Relaxed point defects in BaHfS3 (Pnma)

Each is one defect in a periodic cell, named by the atoms that it adds and removes. Nearby atoms may have rearranged, and its site needn't be the most stable one. Unless it was free, the lattice is the bulk crystal's, which may come from another functional.

One S vacancy (Ba12Hf12S35), relaxed in r2SCAN:
59
Lattice="7.0594 0 -7.0125 14.1187 -9.9594 -14.025 7.0594 0 -28.0499" pbc="T T T"
Ba 21.492 -7.393 -42.075
Hf 24.739 -9.958 -42.047
S 19.672 -5.252 -40.53
S 23.241 -9.727 -39.978
Ba 17.934 -7.421 -38.592
S 21.244 -7.552 -38.126
S 19.203 -4.743 -37.055
S 17.659 -7.479 -35.41
Hf 17.643 -4.982 -35.095
Ba 21.314 -7.358 -34.91
S 19.636 -9.717 -33.534
S 23.102 -9.718 -33.204
S 16.111 -5.258 -33.1
S 14.299 -2.455 -31.788
Ba 17.931 -7.428 -31.628
Hf 14.152 -5.029 -31.547
S 12.276 -0.278 -29.987
S 15.632 -4.758 -29.562
S 8.586 -0.249 -29.511
S 17.458 -7.529 -28.48
Hf 17.608 -5.003 -28.065
Ba 13.839 -2.592 -28.057
Hf 17.858 -9.909 -27.897
S 10.601 -2.491 -27.783
S 19.756 -9.658 -26.559
S 12.543 -5.162 -26.487
S 16.09 -5.226 -26.069
S 14.097 -2.491 -24.859
Hf 6.922 0.001 -24.795
Ba 10.511 -2.653 -24.652
Ba 17.846 -7.442 -24.569
Hf 21.235 -9.953 -24.454
Hf 14.124 -4.983 -24.515
S 14.118 -7.48 -24.201
S 12.133 -4.787 -22.982
S 15.669 -4.696 -22.546
S 17.645 -7.472 -21.415
Ba 14.434 -7.376 -21.001
S 10.441 -2.428 -20.826
S 19.676 -9.65 -19.654
S 12.527 -5.228 -19.525
S 16.164 -9.646 -19.007
Ba 10.286 -2.526 -17.551
Hf 14.098 -4.962 -17.536
Hf 6.998 -0.001 -17.538
S 14.015 -7.463 -17.168
S 4.905 -0.261 -16.066
S 12.11 -4.654 -16.007
S 8.517 -0.276 -15.539
Ba 6.76 -2.549 -14.108
Hf 10.593 -4.972 -14.013
S 10.624 -2.479 -13.583
S 9.052 -5.271 -12.03
S 7.107 -2.47 -10.928
Ba 10.312 -2.506 -10.405
S 5.008 -0.321 -9.051
S 8.578 -4.725 -8.552
Ba 6.795 -2.54 -7.053
Hf 3.429 -0.026 -7.076
